Relaxed structures from a DFT study of an O vacancy holding one H in amorphous In-Ga-Zn oxide (In:Ga:Zn = 5:1:3)

They can include metastable forms and reference structures, such as a clean host or a free molecule. Learned potentials proposed many of the starting structures, and made any amorphous part.

A periodic cell (Ga8HIn40O95Zn24, charge +1), relaxed in HSE06:
168
Lattice="12.9606 0 0 0 12.9606 0 0 0 12.9606" pbc="T T T"
O 10.506 2.194 0.011
In 11.47 0.296 0.4
O 2.029 4.828 0.398
In 2.26 6.957 0.402
Zn 8.032 11.75 0.435
In 6.519 4.036 0.503
O 4.505 10.331 0.608
Zn 11.237 3.897 0.716
O 0.426 0.892 0.828
Ga 3.601 3.512 0.818
O 6.684 7.658 0.793
O 8.952 9.939 0.819
O 4.706 5.034 0.992
O 10.557 5.759 1.062
O 5.239 2.425 1.237
Zn 0.974 11.836 1.225
O 6.491 12.739 1.233
O 9.825 12.392 1.349
O 11.665 9.02 1.557
O 2.799 12.648 1.58
Zn 3.022 9.535 1.692
O 0.671 6.778 1.825
Ga 10.428 10.529 1.883
Zn 11.69 7.076 2.023
O 3.506 7.546 2.043
O 12.505 3.492 2.084
Zn 1.716 1.331 2.225
Zn 5.382 11.304 2.193
In 1.064 4.765 2.256
O 7.306 4.914 2.277
In 5.448 6.472 2.276
In 7.849 8.792 2.317
O 2.634 3.095 2.418
Zn 9.18 5.526 2.436
O 1.471 10.428 2.548
Zn 9.412 0.75 2.741
In 5.958 1.214 2.79
O 11.925 11.314 2.762
O 11.206 1.251 3.309
O 3.98 10.205 3.332
O 6.763 10.386 3.264
O 7.933 1.793 3.393
O 8.888 7.209 3.409
O 9.469 9.954 3.398
In 12.856 9.447 3.464
Ga 11.702 2.944 3.633
O 6.262 7.783 3.648
In 2.813 11.934 3.669
Zn 7.236 3.651 3.766
O 10.354 4.225 3.767
O 4.957 12.707 3.761
O 1.276 0.503 3.93
In 2.686 7.162 3.916
In 3.8 3.749 4.03
O 11.701 7.591 3.989
O 1.781 5.269 4.109
O 4.489 5.695 4.108
O 5.556 2.765 4.18
In 11.455 12.344 4.432
O 9.418 12.632 4.513
In 5.239 9.343 4.667
In 8.113 11.052 4.712
O 1.194 8.297 4.808
In 10.057 8.543 4.845
O 0.013 2.967 5.035
In 7.541 6.989 5.137
O 7.967 4.859 5.159
Zn 8.284 1.126 5.278
O 11.6 10.086 5.29
Ga 0.652 1.277 5.452
O 3.835 7.998 5.511
O 8.028 9.067 5.525
In 10.221 5.028 5.6
Zn 12.704 7.217 5.66
O 3.125 12.205 5.706
In 5.139 12.506 5.903
O 7.233 12.547 5.95
O 3.229 3.837 6.03
In 1.218 4.524 6.003
H 7.554 4.587 5.997
O 12.272 0.178 6.119
O 9.55 6.901 6.25
O 12.266 5.434 6.306
In 4.41 5.952 6.291
O 5.501 10.42 6.442
O 6.25 6.767 6.748
O 8.245 2.282 6.77
In 2.181 8.6 6.794
O 1.237 10.519 6.753
O 2.344 6.306 6.87
Ga 12.471 10.006 6.923
O 1.698 1.437 6.97
O 5.088 1.285 7.094
Zn 3.459 2.306 7.167
In 6.281 3.092 7.249
Zn 7.229 9.651 7.232
O 12.895 8.237 7.381
O 8.799 10.711 7.528
In 2.038 12.244 7.483
O 10.01 4.402 7.573
Zn 8.022 12.458 7.834
Zn 11.626 12.848 7.954
O 1.067 4.122 8.186
O 11.586 10.889 8.242
In 11.996 4.576 8.315
In 9.552 2.404 8.351
In 9.506 6.46 8.409
O 9.76 0.31 8.578
O 3.152 9.002 8.553
O 3.728 12.126 8.62
In 4.763 10.342 8.717
O 11.76 2.541 8.837
O 10.339 8.331 8.763
O 6.403 9.054 8.83
Ga 9.968 10.111 8.759
In 2.302 5.789 8.895
In 6.25 7.03 8.874
O 0.493 12.93 8.909
In 1.093 2.04 8.994
O 6.478 12.119 8.992
O 4.406 6.113 9.077
In 5.041 0.735 9.248
O 3.282 2.131 9.188
O 7.794 5.666 9.224
O 6.441 2.444 9.259
O 11.221 5.99 9.594
In 12.312 8.022 9.556
O 1.238 7.212 9.879
O 9.341 2.882 10.371
In 7.321 3.885 10.506
O 0.42 9.819 10.483
O 9.839 10.586 10.512
Zn 9.818 12.509 10.463
In 2.375 8.854 10.566
Zn 3.808 3.204 10.711
O 2.685 4.864 10.71
In 0.148 11.866 10.728
O 4.097 10.099 10.86
Zn 6.849 11.836 10.851
O 0.651 2.486 10.998
In 11.457 2.533 10.984
Ga 4.432 5.935 10.986
O 6.089 7.19 11.093
O 11.506 0.336 11.165
O 5.34 4.359 11.299
O 5.144 0.023 11.355
O 11.966 7.76 11.647
O 1.94 12.477 11.586
Zn 1.068 4.303 11.709
O 9.079 7.552 11.719
O 8.369 12.83 11.718
In 10.692 6.205 11.837
O 3.645 7.381 11.841
Zn 8.887 9.495 11.787
O 11.959 4.465 11.889
O 7.032 10.245 11.906
Zn 8.827 1.722 12.052
Ga 7.51 6.816 12.226
In 5.392 8.965 12.154
In 3.702 11.74 12.237
Zn 1.645 1.299 12.28
O 7.127 2.474 12.254
O 7.944 5.056 12.265
O 3.208 2.409 12.393
In 12.729 9.302 12.689
Zn 5.829 1.11 12.777
O 12.512 11.363 12.842
O 1.808 8.965 12.865

A periodic cell (Ga8HIn40O95Zn24, charge +1), relaxed in r2SCAN:
168
Lattice="12.9606 0 0 0 12.9606 0 0 0 12.9606" pbc="T T T"
O 10.478 2.195 0.058
In 11.467 0.313 0.42
O 2.031 4.801 0.395
In 2.263 6.964 0.425
Zn 8.023 11.755 0.444
In 6.54 4.042 0.457
Zn 11.201 3.892 0.711
O 4.524 10.334 0.678
O 0.441 0.902 0.831
Ga 3.601 3.533 0.785
O 6.701 7.699 0.825
O 8.968 9.938 0.809
O 4.712 5.065 0.902
O 10.539 5.749 1.058
O 6.473 12.753 1.231
O 5.271 2.469 1.293
O 9.814 12.376 1.339
Zn 0.867 11.793 1.366
O 11.683 8.992 1.562
O 2.779 12.584 1.552
Zn 3.044 9.524 1.757
O 0.685 6.763 1.855
Ga 10.449 10.513 1.869
Zn 11.688 7.04 1.995
O 12.426 3.55 2.129
O 3.525 7.545 2.068
Zn 1.74 1.294 2.212
O 7.293 4.933 2.243
Zn 5.424 11.304 2.24
In 1.058 4.734 2.264
In 5.484 6.477 2.262
In 7.872 8.809 2.349
O 2.651 3.047 2.381
Zn 9.21 5.483 2.483
O 1.503 10.396 2.639
Zn 9.415 0.77 2.677
O 11.989 11.33 2.679
In 5.988 1.226 2.823
O 11.214 1.246 3.264
O 7.952 1.836 3.322
O 6.803 10.42 3.334
O 8.888 7.176 3.386
O 9.523 9.922 3.395
O 4.012 10.218 3.392
In 12.878 9.371 3.488
Ga 11.629 2.959 3.666
Zn 7.251 3.695 3.741
O 6.281 7.788 3.669
In 2.833 11.929 3.732
O 10.196 4.148 3.832
O 4.966 12.722 3.783
O 1.252 0.456 3.915
In 3.832 3.78 3.951
In 2.745 7.094 3.967
O 11.739 7.536 3.957
O 1.887 5.141 4.114
O 4.54 5.709 4.107
O 5.583 2.767 4.34
In 11.495 12.323 4.379
O 9.448 12.611 4.441
In 5.299 9.346 4.713
O 1.189 8.155 4.843
In 10.067 8.415 4.814
In 8.209 11.012 4.8
O 0.001 2.942 5.014
In 7.547 6.904 5.147
Zn 8.399 1.11 5.203
O 11.598 10.06 5.231
O 7.545 4.803 5.314
Ga 0.62 1.253 5.439
O 8.103 9.02 5.528
O 3.869 8.017 5.557
Zn 12.617 7.109 5.682
In 9.632 4.549 5.753
O 3.166 12.399 5.764
O 3.074 3.436 5.94
In 5.219 12.533 5.931
In 1.145 4.516 6.011
O 7.311 12.618 5.963
O 12.239 0.162 6.109
O 9.524 6.709 6.191
O 8.526 2.56 6.372
H 3.743 4.009 6.399
O 12.227 5.367 6.369
In 4.636 6.123 6.411
O 5.555 10.457 6.486
O 1.222 10.507 6.586
In 6.404 3.334 6.787
O 2.425 6.192 6.825
In 2.139 8.546 6.794
O 6.353 7.243 6.859
Ga 12.446 10.014 6.878
O 1.613 1.367 7.001
O 5.271 1.393 7.123
Zn 3.45 1.876 7.089
Zn 7.232 9.5 7.234
O 12.89 8.242 7.361
O 8.765 10.691 7.486
In 1.961 12.165 7.495
O 9.925 4.372 7.783
Zn 8.009 12.417 7.846
Zn 11.586 12.957 7.966
O 1.1 4.091 8.202
O 11.57 10.957 8.168
In 11.969 4.511 8.319
In 9.554 6.505 8.343
In 9.213 2.426 8.418
O 3.104 9.085 8.533
O 3.728 12.145 8.543
O 9.678 0.362 8.569
O 10.377 8.377 8.712
Ga 9.978 10.15 8.721
In 4.756 10.364 8.733
O 11.817 2.461 8.831
O 7.089 2.841 8.773
In 2.336 5.758 8.877
O 0.469 12.897 8.921
In 1.068 2.03 9.005
In 6.3 7.191 9.006
O 6.471 9.229 8.982
O 6.496 12.245 9.038
O 4.426 6.258 9.105
O 3.349 2.113 9.169
In 4.978 0.709 9.267
O 7.846 5.849 9.284
In 12.335 8.003 9.547
O 11.252 6.012 9.588
O 1.284 7.217 9.837
O 9.4 2.92 10.474
In 7.415 4.048 10.453
O 0.411 9.812 10.484
O 9.836 10.628 10.48
Zn 9.788 12.554 10.469
In 2.387 8.867 10.582
Zn 3.803 3.204 10.707
O 2.71 4.861 10.723
In 0.139 11.871 10.754
O 4.086 10.145 10.896
Zn 6.825 11.864 10.889
O 0.691 2.497 11.025
In 11.467 2.526 10.97
Ga 4.441 5.956 10.999
O 11.488 0.342 11.174
O 5.378 4.362 11.174
O 6.101 7.216 11.178
O 5.12 0.037 11.369
O 1.973 12.53 11.5
Zn 1.047 4.34 11.696
O 9.113 7.612 11.734
O 12.035 7.705 11.66
O 8.354 12.866 11.736
In 10.686 6.193 11.809
Zn 8.902 9.549 11.777
O 11.979 4.459 11.898
O 3.638 7.396 11.855
O 7.043 10.295 11.95
Zn 8.803 1.767 12.076
O 7.061 2.492 12.132
In 5.39 9.007 12.194
Zn 1.663 1.305 12.289
O 7.995 5.101 12.275
Ga 7.559 6.874 12.285
O 3.293 2.359 12.388
In 3.648 11.777 12.366
In 12.734 9.294 12.687
Zn 5.791 1.14 12.791
O 1.827 8.998 12.906
O 12.52 11.367 12.853

A periodic cell (Ga8HIn40O95Zn24, charge +1), relaxed in HSE06:
168
Lattice="12.9606 0 0 0 12.9606 0 0 0 12.9606" pbc="T T T"
O 10.506 2.189 0.034
In 11.475 0.301 0.372
O 2.035 4.817 0.394
In 2.276 6.963 0.441
Zn 8.05 11.775 0.448
In 6.532 4.04 0.463
O 4.509 10.332 0.647
Zn 11.227 3.889 0.711
O 0.426 0.899 0.839
Ga 3.604 3.529 0.784
O 6.705 7.696 0.836
O 8.969 9.961 0.819
O 4.717 5.053 0.943
O 10.55 5.75 1.064
O 6.481 12.75 1.226
O 5.268 2.454 1.256
O 9.849 12.396 1.346
Zn 0.868 11.798 1.379
O 11.692 9.012 1.555
O 2.766 12.59 1.587
Zn 3.039 9.532 1.759
O 0.693 6.749 1.854
Ga 10.457 10.522 1.876
Zn 11.702 7.056 1.998
O 3.523 7.545 2.082
Zn 1.729 1.298 2.225
O 12.422 3.571 2.163
O 7.294 4.929 2.237
Zn 5.419 11.309 2.224
In 1.065 4.733 2.255
In 5.488 6.479 2.273
In 7.876 8.809 2.34
O 2.647 3.06 2.372
Zn 9.209 5.494 2.49
Zn 9.434 0.789 2.696
O 1.495 10.39 2.652
O 11.981 11.329 2.72
In 5.975 1.23 2.796
O 11.201 1.279 3.349
O 7.931 1.83 3.321
O 6.799 10.402 3.308
O 8.882 7.198 3.384
O 9.518 9.927 3.39
O 4.016 10.24 3.377
In 12.87 9.392 3.505
Ga 11.635 2.991 3.707
Zn 7.206 3.699 3.746
O 6.276 7.787 3.679
In 2.843 11.947 3.727
O 4.985 12.728 3.78
O 1.277 0.477 3.937
In 3.813 3.791 3.94
O 10.202 4.17 3.868
In 2.732 7.089 3.965
O 11.732 7.569 3.961
O 1.884 5.142 4.107
O 4.526 5.711 4.112
O 5.538 2.762 4.263
In 11.468 12.336 4.397
O 9.431 12.61 4.447
In 5.278 9.344 4.691
O 1.191 8.155 4.842
In 10.06 8.431 4.808
In 8.186 11.015 4.758
O 0.011 2.954 5.043
Zn 8.35 1.117 5.199
In 7.555 6.931 5.152
O 11.596 10.053 5.248
O 7.523 4.837 5.29
Ga 0.615 1.261 5.446
O 3.857 8.02 5.537
O 8.116 9.043 5.527
Zn 12.612 7.123 5.681
In 9.561 4.541 5.758
O 3.179 12.38 5.761
O 3.08 3.43 5.928
In 5.223 12.533 5.917
In 1.17 4.522 6.017
O 7.307 12.59 5.958
O 12.247 0.154 6.109
O 9.519 6.71 6.198
O 8.466 2.573 6.38
H 3.754 3.985 6.383
O 12.288 5.389 6.392
In 4.647 6.121 6.371
O 5.539 10.449 6.456
O 1.226 10.503 6.606
O 2.472 6.173 6.822
O 6.344 7.223 6.85
In 2.135 8.544 6.778
In 6.361 3.379 6.851
Ga 12.45 10.013 6.888
O 1.619 1.357 7.006
O 5.266 1.371 7.136
Zn 3.453 1.886 7.099
Zn 7.218 9.53 7.228
O 12.903 8.249 7.367
O 8.756 10.675 7.545
In 1.958 12.172 7.476
O 9.949 4.359 7.759
Zn 8.012 12.412 7.846
Zn 11.588 12.949 7.966
O 1.121 4.091 8.202
O 11.566 10.952 8.171
In 11.988 4.512 8.301
In 9.576 6.495 8.341
In 9.19 2.443 8.414
O 3.087 9.03 8.528
O 9.677 0.391 8.56
O 3.7 12.088 8.553
O 10.395 8.363 8.726
Ga 9.989 10.132 8.742
In 4.714 10.31 8.708
O 11.849 2.483 8.84
O 7.108 2.896 8.788
In 2.352 5.761 8.868
O 0.484 12.893 8.922
In 1.067 2.03 9.004
In 6.301 7.176 8.995
O 6.424 9.207 8.955
O 6.498 12.26 9.042
O 4.44 6.248 9.114
O 3.355 2.079 9.181
In 4.937 0.646 9.26
O 7.866 5.871 9.285
In 12.345 7.986 9.544
O 11.264 5.998 9.576
O 1.282 7.196 9.836
O 9.415 2.926 10.461
In 7.418 4.069 10.469
O 0.425 9.808 10.484
O 9.84 10.623 10.491
Zn 9.796 12.549 10.458
In 2.376 8.836 10.584
Zn 3.801 3.204 10.707
O 2.717 4.861 10.705
In 0.16 11.859 10.745
O 4.068 10.112 10.879
Zn 6.838 11.855 10.882
O 0.689 2.49 11.02
In 11.474 2.534 10.959
Ga 4.441 5.952 10.995
O 11.506 0.333 11.151
O 5.378 4.365 11.185
O 6.107 7.226 11.177
O 5.109 0.023 11.367
O 1.97 12.514 11.526
O 12.029 7.724 11.648
Zn 1.065 4.329 11.692
O 8.364 12.869 11.732
In 10.711 6.204 11.821
O 9.124 7.595 11.77
Zn 8.905 9.539 11.789
O 11.979 4.464 11.895
O 3.64 7.382 11.862
O 7.038 10.275 11.933
Zn 8.817 1.779 12.054
O 7.08 2.505 12.141
In 5.389 9.005 12.173
Zn 1.655 1.297 12.295
O 7.964 5.104 12.28
Ga 7.554 6.876 12.291
In 3.655 11.746 12.319
O 3.262 2.38 12.385
In 12.74 9.296 12.684
Zn 5.825 1.129 12.772
O 12.531 11.36 12.849
O 1.817 8.971 12.899

A periodic cell (Ga8HIn40O95Zn24, charge +1), relaxed in r2SCAN:
168
Lattice="12.9606 0 0 0 12.9606 0 0 0 12.9606" pbc="T T T"
O 10.499 2.179 0.069
In 11.475 0.275 0.349
In 6.538 4.066 0.404
In 2.256 6.922 0.418
Zn 8.015 11.723 0.426
O 1.998 4.779 0.465
Zn 11.241 3.889 0.716
O 4.517 10.293 0.662
O 0.433 0.89 0.832
O 6.687 7.652 0.798
O 8.941 9.914 0.827
Ga 3.629 3.499 0.857
O 4.693 5.053 0.91
O 10.597 5.761 1.087
O 5.304 2.464 1.325
O 9.831 12.348 1.297
O 6.502 12.726 1.251
Zn 0.846 11.794 1.37
O 2.766 12.567 1.522
O 11.675 8.983 1.583
Zn 3.006 9.53 1.709
Ga 10.401 10.488 1.904
O 0.779 6.774 2.022
O 3.531 7.548 2.03
O 12.454 3.525 2.137
Zn 11.741 7.033 2.057
Zn 1.745 1.3 2.197
O 7.308 4.92 2.212
Zn 5.422 11.292 2.214
In 5.448 6.46 2.262
In 1.095 4.686 2.357
Zn 9.218 5.503 2.447
In 7.827 8.763 2.352
O 2.708 3.035 2.491
Zn 9.455 0.743 2.612
O 1.463 10.384 2.634
O 11.939 11.329 2.699
In 6.041 1.197 2.823
O 8.005 1.815 3.285
O 4.005 10.23 3.321
O 6.781 10.405 3.335
O 11.168 1.27 3.385
O 8.798 7.111 3.441
O 9.471 9.842 3.42
In 12.791 9.421 3.518
Ga 11.633 2.985 3.685
Zn 7.334 3.671 3.664
O 6.232 7.779 3.663
In 2.823 11.92 3.69
O 10.213 4.193 3.811
In 2.52 7.215 3.812
O 4.945 12.757 3.781
O 1.243 0.45 3.885
O 11.672 7.542 3.999
In 3.887 3.726 4.114
O 4.588 5.656 4.102
O 1.91 5.206 4.179
In 11.505 12.326 4.421
O 9.444 12.485 4.351
O 5.702 2.728 4.454
In 5.25 9.358 4.679
In 8.153 10.967 4.837
O 1.082 8.254 4.869
In 9.968 8.353 4.852
O 0.07 2.999 4.969
Zn 8.574 1.03 5.125
In 7.407 6.789 5.16
O 11.544 10.098 5.271
Ga 0.663 1.302 5.402
O 7.545 4.644 5.358
O 3.726 8.061 5.418
O 7.965 8.94 5.564
In 9.696 4.58 5.745
Zn 12.591 7.133 5.72
O 3.158 12.264 5.716
In 5.175 12.596 5.941
O 7.298 12.699 5.95
O 12.287 0.211 6.114
In 1.216 4.534 6.062
O 3.414 3.978 6.164
In 4.242 6.12 6.223
O 9.405 6.694 6.212
O 8.852 2.461 6.275
O 12.232 5.362 6.339
O 5.553 10.487 6.437
In 6.71 2.946 6.547
O 1.188 10.57 6.693
O 6.089 6.76 6.793
In 2.095 8.627 6.802
O 1.734 1.524 6.89
O 2.252 6.366 6.927
Ga 12.416 10.046 6.906
O 5.233 1.482 7.096
Zn 7.216 9.589 7.241
Zn 3.51 2.379 7.25
O 12.849 8.277 7.392
O 8.769 10.745 7.398
In 1.986 12.307 7.435
O 9.937 4.442 7.78
Zn 7.968 12.454 7.852
Zn 11.576 12.953 7.942
O 1.066 4.144 8.219
O 11.543 10.979 8.209
In 11.965 4.598 8.321
In 9.398 2.448 8.395
In 9.501 6.525 8.379
O 7.318 2.999 8.54
O 3.147 9.039 8.529
O 3.742 12.197 8.512
O 9.673 0.351 8.556
O 10.339 8.4 8.663
Ga 9.933 10.17 8.686
In 4.746 10.396 8.739
O 11.765 2.528 8.82
In 6.186 7.093 8.903
O 6.401 9.12 8.866
O 0.462 12.953 8.856
In 1.029 2.067 8.977
In 2.295 5.757 8.96
O 6.442 12.17 9.021
O 4.381 6.102 9.108
O 3.138 2.159 9.165
In 4.932 0.732 9.348
O 7.809 5.889 9.327
O 11.221 6.055 9.61
In 12.297 8.035 9.559
O 1.235 7.209 9.912
H 5.463 2.211 10.171
In 7.422 4.007 10.392
O 9.751 10.627 10.441
O 9.392 2.895 10.481
O 0.41 9.821 10.474
Zn 9.764 12.552 10.451
In 2.378 8.858 10.57
Zn 3.914 3.127 10.722
In 0.151 11.88 10.689
O 2.74 4.8 10.78
O 4.065 10.126 10.881
Zn 6.801 11.854 10.896
O 0.645 2.478 11.036
In 11.457 2.545 10.986
Ga 4.433 5.925 11.023
O 11.483 0.331 11.121
O 6.065 7.227 11.123
O 5.454 4.405 11.254
O 1.968 12.531 11.465
O 5.115 12.863 11.482
Zn 1.084 4.273 11.74
O 9.095 7.61 11.723
O 11.965 7.753 11.665
O 8.344 12.856 11.732
In 10.662 6.196 11.833
O 3.612 7.373 11.844
Zn 8.885 9.53 11.772
O 11.977 4.474 11.906
O 7.039 10.263 11.931
Zn 8.813 1.752 12.095
O 7.083 2.477 12.157
O 8.046 5.094 12.234
Ga 7.529 6.85 12.207
In 5.38 8.987 12.176
Zn 1.662 1.295 12.273
O 3.272 2.369 12.435
In 3.608 11.746 12.393
In 12.718 9.306 12.697
Zn 5.813 1.116 12.783
O 12.537 11.371 12.826
O 1.799 8.957 12.922

A periodic cell (Ga8HIn40O95Zn24, charge +1), relaxed in HSE06:
168
Lattice="12.9606 0 0 0 12.9606 0 0 0 12.9606" pbc="T T T"
O 10.524 2.176 0.049
In 11.489 0.271 0.316
In 6.541 4.062 0.408
In 2.275 6.924 0.431
Zn 8.037 11.741 0.425
O 1.996 4.803 0.478
O 4.504 10.289 0.631
Zn 11.271 3.888 0.72
O 0.425 0.895 0.845
O 6.693 7.639 0.817
O 8.935 9.933 0.834
Ga 3.643 3.502 0.863
O 4.709 5.05 0.916
O 10.612 5.768 1.096
O 6.506 12.725 1.246
O 5.308 2.461 1.327
O 9.86 12.367 1.292
Zn 0.848 11.798 1.382
O 2.76 12.562 1.54
O 11.681 9.003 1.58
Zn 2.993 9.546 1.696
Ga 10.399 10.497 1.906
O 3.524 7.545 2.048
O 0.797 6.775 2.055
Zn 11.751 7.054 2.069
Zn 1.752 1.296 2.207
O 12.456 3.563 2.177
O 7.326 4.894 2.204
Zn 5.414 11.294 2.193
In 5.438 6.458 2.275
In 7.823 8.754 2.344
In 1.12 4.685 2.371
O 2.721 3.048 2.496
Zn 9.223 5.502 2.454
Zn 9.484 0.758 2.619
O 1.448 10.382 2.657
O 11.918 11.339 2.731
In 6.048 1.189 2.809
O 7.998 1.805 3.277
O 4.001 10.251 3.297
O 6.772 10.381 3.303
O 8.775 7.11 3.446
O 9.464 9.832 3.409
O 11.156 1.297 3.457
In 12.758 9.461 3.538
Ga 11.644 3.009 3.723
Zn 7.298 3.667 3.669
O 6.222 7.774 3.675
In 2.827 11.928 3.695
In 2.41 7.267 3.768
O 4.957 12.762 3.774
O 1.277 0.47 3.906
O 10.22 4.205 3.853
O 11.653 7.576 4.012
In 3.907 3.697 4.113
O 4.679 5.58 4.095
O 1.941 5.241 4.176
O 9.424 12.472 4.339
In 11.472 12.331 4.447
O 5.702 2.691 4.459
In 5.218 9.35 4.645
In 9.938 8.346 4.842
In 8.127 10.957 4.79
O 1.042 8.295 4.885
O 0.097 3.011 4.986
Zn 8.541 1.018 5.111
In 7.389 6.794 5.17
O 3.679 8.056 5.348
O 11.539 10.122 5.287
Ga 0.661 1.306 5.412
O 7.51 4.641 5.371
O 7.979 8.953 5.557
Zn 12.568 7.157 5.739
O 3.176 12.252 5.716
In 9.626 4.565 5.753
In 5.184 12.587 5.918
O 7.298 12.658 5.942
O 12.281 0.218 6.113
O 3.404 3.96 6.138
In 1.242 4.554 6.057
In 4.229 6.132 6.129
O 9.38 6.683 6.219
O 8.806 2.442 6.286
O 12.287 5.383 6.357
O 5.542 10.473 6.386
In 6.696 2.938 6.562
O 1.196 10.576 6.713
O 6.048 6.763 6.773
In 2.088 8.625 6.796
O 1.733 1.497 6.901
O 2.288 6.369 6.926
Ga 12.424 10.061 6.912
O 5.236 1.47 7.083
Zn 3.505 2.368 7.246
Zn 7.196 9.613 7.226
O 12.85 8.297 7.404
In 2.003 12.306 7.434
O 8.762 10.718 7.455
O 9.961 4.427 7.761
Zn 7.978 12.437 7.853
Zn 11.586 12.951 7.952
O 1.086 4.144 8.213
O 11.541 10.977 8.216
In 11.985 4.594 8.302
In 9.383 2.457 8.399
In 9.517 6.511 8.382
O 7.321 3.039 8.54
O 3.129 9.046 8.513
O 3.739 12.184 8.527
O 9.674 0.37 8.556
O 10.351 8.38 8.688
Ga 9.946 10.148 8.71
In 4.724 10.383 8.735
O 11.786 2.545 8.831
O 6.353 9.101 8.83
In 2.312 5.755 8.949
In 6.174 7.081 8.884
O 0.48 12.951 8.865
In 1.037 2.068 8.981
O 6.438 12.164 9.017
O 4.38 6.119 9.136
O 3.141 2.153 9.164
In 4.936 0.715 9.341
O 7.809 5.905 9.305
O 11.236 6.039 9.598
In 12.308 8.022 9.557
O 1.244 7.208 9.885
H 5.494 2.177 10.154
In 7.412 4.024 10.392
Zn 9.778 12.54 10.447
O 9.398 2.904 10.471
O 0.426 9.82 10.483
O 9.767 10.616 10.459
In 2.375 8.841 10.554
Zn 3.901 3.129 10.722
In 0.171 11.874 10.687
O 2.735 4.811 10.773
O 4.048 10.107 10.868
Zn 6.805 11.848 10.893
O 0.642 2.478 11.035
In 11.462 2.554 10.977
Ga 4.434 5.925 11.027
O 11.502 0.324 11.111
O 6.07 7.233 11.129
O 5.446 4.398 11.243
O 1.964 12.522 11.491
O 5.114 12.854 11.484
Zn 1.098 4.269 11.744
O 11.977 7.764 11.658
O 8.352 12.858 11.724
In 10.691 6.209 11.845
O 3.613 7.372 11.849
O 9.106 7.589 11.761
Zn 8.885 9.517 11.782
O 11.973 4.479 11.907
O 7.032 10.242 11.911
Zn 8.822 1.763 12.074
O 7.092 2.484 12.167
O 8.011 5.091 12.223
Ga 7.524 6.849 12.218
In 5.376 8.987 12.152
Zn 1.655 1.294 12.281
O 3.252 2.391 12.445
In 3.614 11.732 12.363
In 12.725 9.309 12.695
Zn 5.834 1.112 12.774
O 12.55 11.367 12.828
O 1.787 8.932 12.937
